Relaxed point defects in Sc11Ta3O24 (P1)

Each is one defect in a periodic cell, named by the atoms that it adds and removes. Nearby atoms may have rearranged, and its site needn't be the most stable one. Unless it was free, the lattice is the bulk crystal's, which may come from another functional.

One interstitial O atom (O73Sc33Ta9, charge -1, atomic moments summing to 0.9 μB), loosely relaxed in r2SCAN:
115
Lattice="-5.4478 1.8824 7.2974 -7.8868 5.6348 -7.3129 -10.2597 -7.5131 0.0063" pbc="T T T"
Sc -10.756 3.168 -6.94
O -16.724 -0.529 -6.51
Sc -12.844 0.607 -6.017
O -8.924 3.882 -6.016
Sc -15.18 -1.706 -5.742
O -11.071 1.711 -5.364
O -11.369 4.299 -5.356
Ta -7.382 2.971 -5.225
Sc -17.689 0.173 -4.779
O -13.674 -0.694 -4.602
O -13.601 1.999 -4.57
Sc -9.738 5.338 -4.517
O -8.32 1.514 -4.386
O -16.116 1.57 -4.398
O -16.188 -1.113 -3.989
Sc -11.813 2.947 -3.828
O -7.725 4.057 -3.632
O -18.838 -0.893 -3.285
O -11.017 -0.933 -3.267
Sc -6.902 0.336 -3.222
Sc -14.784 0.363 -3.245
O -10.441 4.371 -2.78
O -12.842 -3.181 -2.739
O -18.297 1.637 -2.601
O -10.467 1.652 -2.613
Sc -16.821 -2.163 -2.371
Sc -8.989 -2.164 -2.386
O -15.246 -3.683 -2.2
O -13.059 0.897 -2.196
O -5.151 1.013 -2.219
Sc -11.26 -4.544 -2.06
Sc -16.782 2.976 -2.094
Sc -8.875 2.988 -2.12
O -12.719 3.709 -2.05
O -7.104 -1.193 -1.729
Ta -11.337 0.193 -1.657
O -12.517 6.267 -1.679
O -14.939 -1.208 -1.619
Ta -19.178 0.171 -1.646
Ta -3.449 0.161 -1.64
O -15.57 1.4 -1.569
O -7.706 1.426 -1.586
Ta -13.802 -2.686 -1.061
Ta -6.008 -2.665 -1.011
O -17.527 -0.727 -0.973
O -9.695 -0.735 -0.987
O -15.16 3.93 -1.003
O -7.359 3.983 -0.97
Ta -11.396 4.815 -0.998
O -9.762 -3.54 -0.937
O -20.098 -1.397 -0.777
O -4.38 -1.411 -0.834
Sc -13.738 2.362 -0.814
Sc -5.902 2.415 -0.832
O -12.278 -1.396 -0.745
O -17.81 3.632 -0.375
O -9.93 3.589 -0.379
O -12.343 -3.912 -0.341
Sc -7.923 -0.045 -0.053
Sc -15.76 -0.024 -0.008
O -19.449 1.155 0.048
O -11.641 1.174 0.034
Sc -13.374 7.438 -0.036
O -3.737 1.151 0.056
O -14.897 -3.699 0.308
O -7.014 -3.734 0.367
O -12.453 3.755 0.385
Sc -18.649 -2.479 0.468
Sc -10.772 -2.472 0.483
O -6.397 -1.387 0.678
O -6.448 1.321 0.792
O -14.328 1.377 0.813
O -11.805 6.156 0.89
O -14.272 -1.297 0.994
Sc -12.829 -5.059 1.308
O -8.93 -1.751 1.346
O -9.003 0.975 1.345
Sc -10.453 2.467 1.297
O -11.35 -6.522 1.375
O -16.876 -1.78 1.386
O -16.843 0.985 1.389
Sc -4.926 0.107 1.612
Sc -12.786 0.171 1.569
O -8.685 3.57 1.946
O -11.06 -3.948 1.981
Ta -15.253 -2.651 2.079
O -19.408 -1.373 2.104
O -11.536 -1.375 2.092
Ta -7.281 -2.498 2.154
Sc -15.34 2.022 2.543
Sc -7.507 2.016 2.498
O -13.609 -3.55 2.725
O -11.289 1.203 2.686
O -3.401 1.167 2.725
O -11.189 3.995 2.731
Sc -17.666 -0.298 2.808
Sc -9.775 -0.336 2.845
O -16.163 -4.153 2.878
O -5.769 -1.338 3.018
O -13.813 0.755 3.294
O -5.975 0.874 3.355
Sc -11.816 -2.818 3.596
Sc -9.408 4.67 3.592
O -15.565 -1.629 3.706
O -8.034 -1.514 3.731
O -8.713 1.083 3.952
Sc -14.73 -5.263 4.084
O -10.524 -1.308 4.563
O -8.006 3.542 4.729
Sc -6.431 -0.457 4.88
O -12.979 -4.639 5.089
O -12.871 -1.813 5.136
O -15.529 -4.234 5.732
O -7.248 1.098 6.258
Sc -13.75 -3.185 6.494

One interstitial Sc atom (O72Sc34Ta9, charge +3), loosely relaxed in r2SCAN:
115
Lattice="-5.4478 1.8824 7.2974 -7.8868 5.6348 -7.3129 -10.2597 -7.5131 0.0063" pbc="T T T"
Sc -7.91 5.613 -7.264
Sc -10.705 3.473 -6.934
O -16.745 -0.404 -6.443
Sc -13.192 0.669 -6.044
O -8.982 3.907 -5.931
Sc -15.267 -1.677 -5.682
O -10.992 1.703 -5.445
O -11.561 4.301 -5.271
Ta -7.35 3.033 -5.22
Sc -17.759 0.18 -4.702
O -13.728 -0.642 -4.591
O -13.595 2.145 -4.639
Sc -9.807 5.369 -4.511
Sc -9.828 0.246 -4.39
O -16.162 1.604 -4.22
O -8.278 1.584 -4.222
O -16.217 -1.061 -3.924
Sc -11.811 2.814 -3.851
O -7.673 4.039 -3.611
O -11.089 -0.981 -3.266
O -18.887 -0.976 -3.242
Sc -6.86 0.345 -3.195
Sc -14.81 0.296 -3.121
O -10.412 4.24 -2.851
O -12.807 -3.243 -2.849
O -18.359 1.543 -2.721
O -10.447 1.517 -2.692
Sc -16.742 2.801 -2.532
Sc -16.872 -2.185 -2.381
O -15.228 -3.708 -2.268
Sc -8.882 -2.238 -2.302
O -12.805 3.767 -2.26
O -13.03 0.932 -2.248
O -5.148 1.008 -2.237
Sc -8.804 2.892 -2.189
Sc -11.194 -4.589 -2.14
Ta -19.254 0.152 -1.665
Ta -3.481 0.203 -1.701
O -7.023 -1.286 -1.566
O -14.954 -1.248 -1.56
Ta -11.354 0.066 -1.635
O -12.546 6.257 -1.583
O -15.671 1.366 -1.476
O -7.662 1.366 -1.547
Ta -13.782 -2.791 -1.194
Ta -11.335 4.771 -1.201
O -9.698 -0.743 -0.959
O -7.34 3.946 -0.99
O -9.713 -3.564 -0.936
O -17.634 -0.812 -0.932
O -15.14 3.963 -0.882
O -4.44 -1.459 -0.816
O -20.198 -1.418 -0.793
O -12.344 -1.422 -0.774
Sc -13.389 2.36 -0.818
Sc -5.89 2.455 -0.824
O -17.782 3.377 -0.518
O -9.906 3.543 -0.463
O -12.327 -3.952 -0.438
Sc -7.869 0.002 -0.003
O -3.763 1.139 0.034
O -19.615 1.174 0.012
O -11.724 1.219 -0.016
Sc -15.885 -0.338 0.079
Sc -16.023 2.508 0.189
O -6.89 -3.674 0.324
O -14.853 -3.631 0.276
O -12.373 3.875 0.281
Sc -18.66 -2.496 0.406
Sc -10.809 -2.512 0.442
O -6.445 1.468 0.825
O -14.331 1.632 0.887
O -6.436 -1.126 1.144
O -11.903 6.349 1.132
O -14.336 -1.143 1.188
Sc -12.831 -5.052 1.256
O -16.942 1.026 1.262
O -8.996 0.993 1.344
Sc -10.423 2.522 1.252
O -11.373 -6.51 1.412
O -16.862 -1.773 1.377
O -9.02 -1.83 1.384
Sc -12.848 0.232 1.623
Sc -4.932 0.257 1.609
O -11.067 -3.943 1.914
O -8.666 3.564 1.911
Ta -7.34 -2.537 2.043
O -19.413 -1.344 2.029
O -11.587 -1.337 2.034
Ta -15.215 -2.648 2.125
Sc -7.467 2.03 2.559
O -13.589 -3.568 2.653
Sc -17.732 -0.257 2.738
Sc -9.839 -0.257 2.723
O -11.281 1.228 2.656
O -3.393 1.212 2.717
O -11.179 3.984 2.67
O -16.171 -4.098 2.993
O -13.785 0.812 3.407
O -5.936 0.788 3.376
Sc -11.852 -2.84 3.469
Sc -9.389 4.689 3.485
O -15.454 -1.637 3.741
O -7.62 -1.564 3.69
O -8.676 0.972 4.003
Sc -14.782 -5.319 4.111
O -10.383 -1.394 4.422
O -8.003 3.49 4.677
Sc -6.488 -0.332 4.959
O -13.021 -4.688 5.052
O -12.786 -1.871 5.078
O -15.515 -4.257 5.772
Ta -11.29 -0.911 6.092
O -7.298 1.114 6.344
Sc -13.729 -3.246 6.484

One interstitial Sc atom (O72Sc34Ta9, charge +2, atomic moments summing to 0.8 μB), loosely relaxed in r2SCAN:
115
Lattice="-5.4478 1.8824 7.2974 -7.8868 5.6348 -7.3129 -10.2597 -7.5131 0.0063" pbc="T T T"
Sc -7.908 5.614 -7.263
Sc -10.717 3.464 -6.932
O -16.748 -0.409 -6.444
Sc -13.185 0.71 -6.046
O -8.988 3.898 -5.928
Sc -15.258 -1.668 -5.685
O -11.027 1.707 -5.45
O -11.556 4.308 -5.265
Ta -7.349 3.026 -5.222
Sc -17.757 0.184 -4.701
O -13.721 -0.636 -4.599
O -13.611 2.157 -4.609
Sc -9.808 5.371 -4.513
Sc -9.831 0.228 -4.432
O -16.172 1.602 -4.223
O -8.274 1.574 -4.228
O -16.214 -1.062 -3.925
Sc -11.813 2.808 -3.851
O -7.67 4.033 -3.609
O -11.092 -0.978 -3.273
O -18.887 -0.97 -3.248
Sc -6.874 0.314 -3.173
Sc -14.81 0.314 -3.132
O -12.806 -3.245 -2.852
O -10.411 4.24 -2.85
O -10.439 1.521 -2.69
O -18.353 1.55 -2.702
Sc -16.75 2.857 -2.484
Sc -16.864 -2.19 -2.384
O -15.225 -3.717 -2.268
Sc -8.863 -2.246 -2.294
O -13.014 0.934 -2.265
O -12.807 3.77 -2.26
O -5.15 1.004 -2.239
Sc -8.802 2.889 -2.192
Sc -11.194 -4.589 -2.143
Ta -19.249 0.161 -1.663
Ta -3.481 0.201 -1.692
O -14.954 -1.26 -1.567
O -7.04 -1.265 -1.568
Ta -11.345 0.075 -1.646
O -12.543 6.257 -1.582
O -15.617 1.349 -1.477
O -7.665 1.37 -1.541
Ta -13.775 -2.793 -1.197
Ta -11.339 4.768 -1.201
O -9.699 -0.749 -0.96
O -7.336 3.944 -0.989
O -9.722 -3.567 -0.936
O -17.627 -0.817 -0.937
O -15.159 3.964 -0.903
O -20.194 -1.426 -0.793
O -12.345 -1.423 -0.785
O -4.419 -1.432 -0.817
Sc -13.417 2.348 -0.827
Sc -5.885 2.446 -0.823
O -17.773 3.36 -0.54
O -9.909 3.539 -0.463
O -12.326 -3.955 -0.436
Sc -7.871 -0.012 0.002
O -19.596 1.169 0.013
O -11.72 1.217 -0.019
O -3.77 1.161 0.034
Sc -15.874 -0.346 0.072
Sc -16.043 2.491 0.175
O -14.849 -3.631 0.279
O -12.387 3.875 0.276
O -6.951 -3.704 0.354
Sc -18.659 -2.495 0.403
Sc -10.811 -2.502 0.438
O -6.446 1.458 0.826
O -14.316 1.632 0.897
O -6.43 -1.16 1.12
O -11.905 6.353 1.139
O -14.331 -1.145 1.187
Sc -12.831 -5.041 1.265
O -16.911 1.008 1.279
O -8.996 0.997 1.348
Sc -10.422 2.514 1.253
O -11.376 -6.509 1.409
O -16.859 -1.783 1.375
O -9.029 -1.808 1.381
Sc -12.847 0.241 1.616
Sc -4.938 0.246 1.603
O -11.064 -3.938 1.918
O -8.659 3.565 1.907
Ta -7.366 -2.558 2.048
O -19.412 -1.343 2.026
O -11.589 -1.331 2.016
Ta -15.209 -2.648 2.127
Sc -7.468 2.028 2.562
O -13.581 -3.558 2.663
Sc -9.844 -0.263 2.735
Sc -17.729 -0.25 2.734
O -11.285 1.235 2.658
O -3.395 1.214 2.714
O -11.169 3.995 2.655
O -16.165 -4.101 2.994
O -13.787 0.798 3.407
O -5.931 0.785 3.37
Sc -11.831 -2.811 3.484
Sc -9.386 4.688 3.482
O -15.456 -1.636 3.741
O -7.625 -1.544 3.681
O -8.667 0.981 4.002
Sc -14.782 -5.323 4.114
O -10.413 -1.38 4.402
O -8.004 3.493 4.67
Sc -6.494 -0.334 4.957
O -13.027 -4.702 5.063
O -12.793 -1.883 5.098
O -15.52 -4.259 5.771
Ta -11.284 -0.898 6.149
O -7.291 1.122 6.347
Sc -13.728 -3.237 6.486

One interstitial Ta atom (O72Sc33Ta10, charge +5), loosely relaxed in r2SCAN:
115
Lattice="-5.4478 1.8824 7.2974 -7.8868 5.6348 -7.3129 -10.2597 -7.5131 0.0063" pbc="T T T"
Sc -7.899 5.625 -7.27
Sc -10.671 3.571 -6.909
O -16.739 -0.408 -6.449
Sc -13.292 0.65 -6.078
O -8.963 3.929 -5.914
Sc -15.277 -1.7 -5.69
O -10.912 1.701 -5.508
O -11.564 4.292 -5.254
Ta -7.337 3.045 -5.209
Sc -17.755 0.171 -4.716
O -13.565 2.141 -4.671
O -13.715 -0.652 -4.601
Sc -9.799 5.376 -4.489
Sc -9.796 0.272 -4.298
O -16.126 1.579 -4.225
O -8.282 1.604 -4.222
O -16.205 -1.072 -3.933
Sc -11.826 2.829 -3.821
O -7.671 4.042 -3.609
O -11.106 -0.974 -3.274
O -18.871 -0.991 -3.237
Sc -6.835 0.388 -3.218
Sc -14.788 0.267 -3.141
O -12.809 -3.241 -2.853
O -18.364 1.516 -2.754
O -10.429 4.251 -2.835
O -10.471 1.524 -2.691
Sc -16.793 2.763 -2.624
Sc -16.886 -2.183 -2.393
O -15.23 -3.702 -2.267
Sc -8.894 -2.245 -2.311
O -12.821 3.77 -2.253
O -13.042 0.939 -2.239
O -5.141 1.006 -2.223
Sc -8.815 2.907 -2.172
Sc -11.197 -4.588 -2.139
Ta -19.271 0.136 -1.681
Ta -3.477 0.208 -1.713
O -7.008 -1.276 -1.584
O -14.957 -1.234 -1.564
Ta -11.367 0.035 -1.619
O -7.665 1.374 -1.558
O -12.549 6.266 -1.6
O -15.728 1.398 -1.413
Ta -13.79 -2.8 -1.192
Ta -11.339 4.799 -1.184
O -9.695 -0.732 -0.968
O -7.348 3.955 -0.99
O -9.719 -3.556 -0.936
O -17.649 -0.812 -0.938
O -4.422 -1.501 -0.814
O -20.197 -1.41 -0.792
O -12.355 -1.424 -0.764
Sc -13.293 2.369 -0.812
Sc -5.908 2.471 -0.825
O -15.117 3.935 -0.778
O -17.714 3.273 -0.52
O -9.913 3.549 -0.454
O -12.341 -3.953 -0.44
Sc -7.87 0.027 -0.011
O -3.736 1.1 0.041
O -19.641 1.163 -0.002
O -11.733 1.204 0.002
Sc -15.921 -0.42 0.067
Ta -16.011 2.521 0.192
O -6.859 -3.662 0.301
O -14.874 -3.609 0.274
O -12.36 3.871 0.293
Sc -18.674 -2.508 0.413
Sc -10.81 -2.528 0.458
O -6.441 1.474 0.822
O -14.377 1.718 0.883
O -6.435 -1.118 1.13
O -11.885 6.322 1.09
Sc -12.819 -5.071 1.25
O -14.359 -1.113 1.204
O -16.944 1.08 1.183
O -8.994 0.987 1.35
Sc -10.416 2.519 1.258
O -11.364 -6.516 1.418
O -9.018 -1.853 1.411
O -16.879 -1.764 1.384
Sc -12.83 0.201 1.644
Sc -4.929 0.267 1.607
O -11.073 -3.95 1.915
O -8.676 3.56 1.916
Ta -7.32 -2.516 2.046
O -19.417 -1.35 2.038
O -11.596 -1.344 2.05
Ta -15.219 -2.653 2.134
O -13.604 -3.579 2.644
Sc -7.468 2.034 2.553
Sc -9.838 -0.257 2.731
O -11.276 1.218 2.663
O -3.388 1.208 2.718
O -11.191 3.963 2.696
Sc -17.738 -0.291 2.754
O -16.182 -4.088 2.995
O -13.781 0.83 3.404
O -5.932 0.793 3.37
Sc -11.881 -2.867 3.478
Sc -9.394 4.683 3.493
O -15.47 -1.626 3.739
O -7.59 -1.59 3.716
O -8.646 0.946 4.013
Sc -14.775 -5.305 4.1
O -10.384 -1.411 4.437
O -8.003 3.488 4.675
Sc -6.495 -0.288 4.932
O -13.012 -4.666 5.026
O -12.801 -1.859 5.066
O -15.507 -4.25 5.766
Ta -11.318 -0.872 6.076
O -7.281 1.115 6.34
Sc -13.742 -3.242 6.473

One interstitial Ta atom (O72Sc33Ta10, charge +4, atomic moments summing to 0.8 μB), loosely relaxed in r2SCAN:
115
Lattice="-5.4478 1.8824 7.2974 -7.8868 5.6348 -7.3129 -10.2597 -7.5131 0.0063" pbc="T T T"
Sc -7.899 5.625 -7.262
Sc -10.685 3.563 -6.908
O -16.737 -0.404 -6.445
Sc -13.209 0.674 -6.078
O -8.968 3.932 -5.917
Sc -15.259 -1.681 -5.69
O -10.952 1.728 -5.504
Ta -7.339 3.043 -5.215
O -11.565 4.305 -5.25
Sc -17.752 0.18 -4.707
O -13.579 2.142 -4.651
O -13.708 -0.644 -4.603
Sc -9.801 5.38 -4.491
Sc -9.799 0.248 -4.367
O -16.143 1.59 -4.213
O -8.28 1.594 -4.228
O -16.204 -1.068 -3.934
Sc -11.823 2.823 -3.828
O -7.675 4.038 -3.607
O -11.1 -0.969 -3.283
O -18.869 -0.983 -3.241
Sc -6.849 0.371 -3.21
Sc -14.79 0.28 -3.142
O -12.804 -3.246 -2.858
O -10.424 4.245 -2.839
O -18.368 1.532 -2.735
O -10.461 1.521 -2.7
Sc -16.789 2.795 -2.558
Sc -16.882 -2.186 -2.397
O -15.228 -3.711 -2.269
Sc -8.886 -2.242 -2.304
O -12.822 3.771 -2.256
O -13.038 0.944 -2.245
O -5.148 1.004 -2.227
Sc -8.815 2.897 -2.182
Sc -11.193 -4.591 -2.144
Ta -19.266 0.142 -1.67
Ta -3.483 0.21 -1.708
O -7.016 -1.284 -1.566
O -14.954 -1.249 -1.573
Ta -11.363 0.058 -1.635
O -7.667 1.368 -1.552
O -12.553 6.263 -1.588
O -15.7 1.352 -1.422
Ta -13.782 -2.801 -1.199
Ta -11.348 4.782 -1.191
O -9.7 -0.739 -0.965
O -7.345 3.947 -0.993
O -9.716 -3.562 -0.938
O -17.647 -0.827 -0.936
O -4.431 -1.478 -0.815
O -20.204 -1.415 -0.796
O -12.35 -1.426 -0.784
Sc -13.366 2.364 -0.803
Sc -5.903 2.465 -0.825
O -15.141 3.969 -0.799
O -17.747 3.331 -0.556
O -9.915 3.545 -0.459
O -12.334 -3.957 -0.442
Sc -7.871 0.012 -0.003
O -3.746 1.116 0.041
O -19.609 1.173 0.003
O -11.732 1.206 -0.007
Sc -15.906 -0.432 0.066
Ta -16.02 2.502 0.183
O -6.879 -3.666 0.316
O -14.863 -3.62 0.275
O -12.377 3.871 0.289
Sc -18.674 -2.507 0.404
Sc -10.808 -2.517 0.444
O -6.443 1.472 0.826
O -14.349 1.672 0.918
O -6.438 -1.124 1.148
O -11.887 6.337 1.113
O -14.343 -1.136 1.198
O -16.916 1.026 1.204
Sc -12.821 -5.061 1.254
O -8.996 0.993 1.346
Sc -10.423 2.517 1.253
O -11.366 -6.509 1.419
O -16.872 -1.786 1.382
O -9.019 -1.838 1.401
Sc -12.839 0.215 1.634
Sc -4.933 0.266 1.611
O -11.067 -3.943 1.913
O -8.674 3.561 1.91
O -19.411 -1.347 2.029
O -11.593 -1.338 2.027
Ta -15.212 -2.659 2.134
Ta -7.332 -2.533 2.056
Sc -7.471 2.034 2.557
O -13.593 -3.577 2.654
Sc -17.728 -0.28 2.746
Sc -9.842 -0.257 2.723
O -11.279 1.224 2.658
O -3.39 1.214 2.721
O -11.185 3.973 2.684
O -16.177 -4.093 3.004
O -13.771 0.82 3.42
O -5.936 0.793 3.375
Sc -11.861 -2.844 3.47
Sc -9.392 4.688 3.483
O -15.462 -1.629 3.738
O -7.606 -1.585 3.719
O -8.655 0.955 4.01
Sc -14.779 -5.314 4.112
O -10.405 -1.394 4.409
O -8.007 3.489 4.671
Sc -6.502 -0.297 4.943
O -13.021 -4.683 5.047
O -12.795 -1.867 5.077
O -15.51 -4.252 5.773
Ta -11.304 -0.889 6.087
O -7.286 1.126 6.342
Sc -13.734 -3.239 6.48

O in place of one Sc atom (O73Sc32Ta9, charge +1, atomic moments summing to 1.7 μB), loosely relaxed in r2SCAN:
114
Lattice="-5.4478 1.8824 7.2974 -7.8868 5.6348 -7.3129 -10.2597 -7.5131 0.0063" pbc="T T T"
Sc -10.833 3.129 -6.832
O -16.726 -0.491 -6.555
Sc -12.824 0.566 -6.026
O -9.081 3.82 -5.918
Sc -15.202 -1.703 -5.802
O -11.092 1.637 -5.391
Ta -7.482 2.978 -5.181
O -11.554 4.227 -5.171
Sc -17.743 0.112 -4.789
O -13.669 -0.705 -4.613
O -13.613 2.061 -4.609
O -8.274 1.409 -4.457
Sc -9.77 5.296 -4.5
O -16.176 1.458 -4.436
O -16.188 -1.128 -4.022
Sc -11.802 2.697 -3.723
O -7.688 4.155 -3.725
Sc -6.869 0.322 -3.359
O -18.879 -0.906 -3.279
O -10.976 -1.036 -3.225
Sc -14.753 0.341 -3.245
O -10.421 1.495 -2.773
O -12.893 -3.182 -2.742
O -10.631 4.442 -2.689
O -18.272 1.65 -2.593
Sc -16.848 -2.164 -2.479
Sc -9.028 -2.124 -2.409
O -12.994 1.028 -2.264
O -5.124 0.969 -2.295
O -15.304 -3.697 -2.18
O -12.779 3.894 -2.244
Sc -11.287 -4.515 -2.066
Sc -16.735 3.005 -2.095
O -14.935 -1.184 -1.676
Ta -3.415 0.13 -1.677
Ta -19.184 0.194 -1.654
Ta -11.279 0.226 -1.672
O -12.59 6.387 -1.682
O -7.068 -1.088 -1.625
O -15.571 1.416 -1.603
O -7.622 1.622 -1.603
O -8.271 2.8 -1.539
Ta -5.974 -2.651 -1.064
Ta -13.803 -2.634 -1.069
O -9.771 -3.496 -0.965
O -17.574 -0.858 -0.976
O -9.657 -0.69 -0.969
O -15.225 4.004 -1.003
Sc -13.781 2.443 -0.856
O -7.405 3.713 -0.901
Ta -11.501 4.923 -0.902
O -4.408 -1.359 -0.756
Sc -5.547 2.297 -0.755
O -12.294 -1.352 -0.736
O -20.205 -1.254 -0.73
O -17.845 3.645 -0.378
O -12.345 -3.886 -0.348
O -10.055 3.852 -0.194
Sc -15.772 -0.021 -0.039
O -19.421 1.176 0.035
O -11.588 1.215 0.004
O -3.809 1.217 0.004
Sc -7.943 -0.205 0.125
O -14.872 -3.677 0.294
O -7.062 -3.695 0.284
O -12.642 3.842 0.301
Sc -10.818 -2.489 0.477
Sc -18.768 -2.411 0.497
O -6.48 1.288 0.714
O -14.321 1.372 0.745
O -14.309 -1.296 0.947
O -11.909 6.173 0.873
O -6.365 -1.376 0.953
Sc -12.81 -5.031 1.315
Sc -10.404 2.493 1.268
O -11.371 -6.552 1.388
O -16.919 -1.844 1.384
O -8.974 -1.753 1.362
O -16.83 0.938 1.4
O -8.974 0.976 1.384
Sc -12.79 0.155 1.482
Sc -4.895 0.12 1.567
O -11.064 -3.965 1.977
O -8.663 3.549 1.979
Ta -7.366 -2.703 2.093
Ta -15.268 -2.647 2.078
O -19.465 -1.383 2.102
O -11.542 -1.376 2.091
Sc -7.437 1.988 2.477
Sc -15.328 1.995 2.579
O -13.596 -3.523 2.685
O -11.25 1.18 2.655
O -3.382 1.176 2.673
O -11.231 3.956 2.677
O -16.122 -4.206 2.824
Sc -17.666 -0.325 2.813
Sc -9.811 -0.324 2.802
O -13.757 0.721 3.271
O -5.917 0.724 3.257
Sc -11.829 -2.841 3.593
Sc -9.464 4.644 3.575
O -15.581 -1.649 3.696
O -7.683 -1.636 3.681
O -8.553 0.93 4.023
Sc -14.728 -5.3 4.05
O -10.436 -1.272 4.553
O -8.012 3.522 4.714
Sc -6.551 -0.263 4.894
O -12.953 -4.579 5.03
O -12.839 -1.73 5.08
O -15.521 -4.176 5.682
O -7.254 1.178 6.332
Sc -13.771 -3.143 6.419
Sc -15.726 -5.607 7.248

O in place of one Sc atom (O73Sc32Ta9, charge -1), loosely relaxed in r2SCAN:
114
Lattice="-5.4478 1.8824 7.2974 -7.8868 5.6348 -7.3129 -10.2597 -7.5131 0.0063" pbc="T T T"
Sc -10.841 3.143 -6.841
O -16.712 -0.472 -6.531
Sc -12.824 0.594 -6
O -9.067 3.823 -5.952
Sc -15.211 -1.708 -5.767
O -11.092 1.663 -5.398
Ta -7.432 2.998 -5.266
O -11.547 4.256 -5.227
Sc -17.725 0.112 -4.767
Sc -9.883 0.15 -4.7
O -13.661 -0.699 -4.591
O -13.604 2.09 -4.601
O -8.272 1.443 -4.498
O -16.157 1.468 -4.426
Sc -9.73 5.249 -4.445
O -16.176 -1.123 -3.978
O -7.633 4.181 -3.805
Sc -11.759 2.822 -3.723
O -18.859 -0.893 -3.268
Sc -6.882 0.411 -3.347
O -10.975 -1.056 -3.217
Sc -14.768 0.329 -3.218
O -12.86 -3.223 -2.773
O -10.471 1.475 -2.784
O -10.536 4.366 -2.755
O -18.276 1.65 -2.606
Sc -16.878 -2.223 -2.451
Sc -9.028 -2.115 -2.394
O -5.096 0.988 -2.301
O -12.91 3.808 -2.268
O -15.272 -3.707 -2.216
O -13.042 0.951 -2.192
Sc -11.25 -4.551 -2.083
Sc -16.745 2.993 -2.099
Ta -3.415 0.137 -1.663
Ta -11.304 0.211 -1.667
O -12.577 6.344 -1.669
O -14.932 -1.213 -1.622
O -7.059 -1.118 -1.623
Ta -19.173 0.187 -1.634
O -15.599 1.402 -1.586
O -7.574 1.486 -1.564
O -8.329 2.712 -1.494
Ta -13.785 -2.691 -1.118
Ta -5.973 -2.661 -1.086
Ta -11.421 4.829 -1.12
O -9.765 -3.512 -0.961
O -17.569 -0.852 -0.955
O -9.669 -0.707 -0.953
O -15.27 3.992 -0.994
Sc -13.799 2.46 -0.858
O -7.405 3.722 -0.924
O -4.421 -1.366 -0.773
O -20.2 -1.273 -0.807
Sc -5.643 2.323 -0.785
O -12.303 -1.402 -0.745
O -12.341 -3.93 -0.363
O -17.856 3.631 -0.381
O -10.077 3.883 -0.12
Sc -15.753 -0.022 -0.009
O -11.567 1.185 0.024
O -3.811 1.224 0.009
Sc -13.332 7.489 -0.029
Sc -7.904 -0.099 0.065
O -19.429 1.179 0.05
O -12.622 3.864 0.225
O -7.058 -3.672 0.284
O -14.889 -3.642 0.273
Sc -10.811 -2.484 0.473
Sc -18.753 -2.45 0.458
O -6.436 1.35 0.787
O -14.323 1.39 0.769
O -11.876 6.239 0.918
O -6.383 -1.31 0.992
O -14.311 -1.23 1.06
Sc -12.782 -5.065 1.318
Sc -10.382 2.476 1.272
O -11.347 -6.561 1.406
O -16.906 -1.849 1.396
O -8.99 -1.773 1.369
O -16.834 0.954 1.407
O -8.951 0.968 1.403
Sc -12.793 0.193 1.54
Sc -4.889 0.161 1.584
O -11.047 -3.969 1.97
O -8.637 3.536 1.99
Ta -7.36 -2.669 2.091
Ta -15.251 -2.643 2.074
O -19.444 -1.386 2.084
O -11.55 -1.374 2.09
Sc -7.42 1.995 2.529
O -13.577 -3.54 2.656
O -11.242 1.184 2.682
O -3.365 1.178 2.699
O -11.219 3.939 2.671
Sc -17.664 -0.326 2.795
Sc -9.804 -0.323 2.796
O -16.107 -4.188 2.896
O -5.905 0.726 3.302
O -13.759 0.772 3.311
Sc -11.829 -2.853 3.583
Sc -9.449 4.626 3.554
O -15.545 -1.658 3.711
O -7.71 -1.622 3.687
O -8.578 0.934 4.033
Sc -14.721 -5.315 4.077
O -10.441 -1.289 4.543
O -7.986 3.5 4.707
Sc -6.531 -0.307 4.923
O -12.947 -4.569 5.034
O -12.84 -1.748 5.074
O -15.504 -4.205 5.717
O -7.248 1.171 6.334
Sc -13.758 -3.156 6.436
